Tetragonal CuScCl4 from first principles

This crystal was modelled from CuInCl4 (I-4; itself a constructed crystal) by replacing In by Sc.

How was it computed?
The geometry is from r2SCAN (our DFT code, 500 eV cutoff) under symmetry constraints. Values from the hybrid HSE06 (VASP) and PBEsol (our DFT code) follow a separate relaxation.

Computing times, on virtual CPUs of a shared AMD EPYC server
Method | k-points | One run
r2SCAN (our DFT code) | 6×6×6 | 52 s on 1 CPU
PBEsol (our DFT code) | 6×6×6 | 32 s on 1 CPU
r2SCAN+D3(BJ)+SOC (our DFT code) | 6×6×6 | 62 s on 1 CPU
DSH (our DFT code) | 4×4×4 | 2 min on 1 CPU
HSE06 (VASP) | 3×3×3 | not given
One run is the wall time to compute the 6-atom cell from scratch, at fixed geometry with those k-points, plus any analysis of its bands, orbitals and charges, which differs between methods. One run of DSH (our DFT code) leaves out the run for its permittivity. Semilocal runs correct the energies, forces and stresses of HSE06 (VASP) for a coarse k-mesh, and a single run's time leaves them out.

The HSE06 k-mesh is coarse, which can put its gap about 0.05 eV off.

Where are the atoms?
The crystal is tetragonal (I-4). Its primitive cell in POSCAR format:
CuScCl4
1.0
-2.7555 2.7555 5.2863
2.7555 -2.7555 5.2863
2.7555 2.7555 -5.2863
Cl Cu Sc
4 1 1
Direct
0.8798 0.3685 0.0027
0.6315 0.6343 0.5114
0.3657 0.8771 0.9973
0.1229 0.1202 0.4886
0 0 0
0.25 0.75 0.5

What is known of its stability?
At 0 K, r2SCAN finds no imaginary vibration at the zone centre.

What does the calculation predict?
Property | Method and value
Band gap (eV) | r2SCAN gives 2.49, HSE06 gives 4.04, PBEsol gives 2.35
Formation energy (eV/atom) | r2SCAN gives −1.725, HSE06 gives −1.663, PBEsol gives −1.513
Volume per atom (Å³) | r2SCAN gives 26.76, HSE06 gives 29.84, PBEsol gives 26.41
Mean static permittivity | r2SCAN gives 5.1, PBEsol gives 5.3
Bulk modulus (GPa) | PBEsol gives 6
Harmonic-mean electron mass (m_e) | r2SCAN gives 2.348, HSE06 gives 2.210, PBEsol gives 2.143

In r2SCAN the gap is indirect; the valence edge is mainly Cu d; the conduction edge is mainly Sc d. The hybrid DSH in our DFT code disagrees on the band gap, giving 6.56 eV. LDA in the program GPAW disagrees on the volume per atom, giving 22.87 Å³.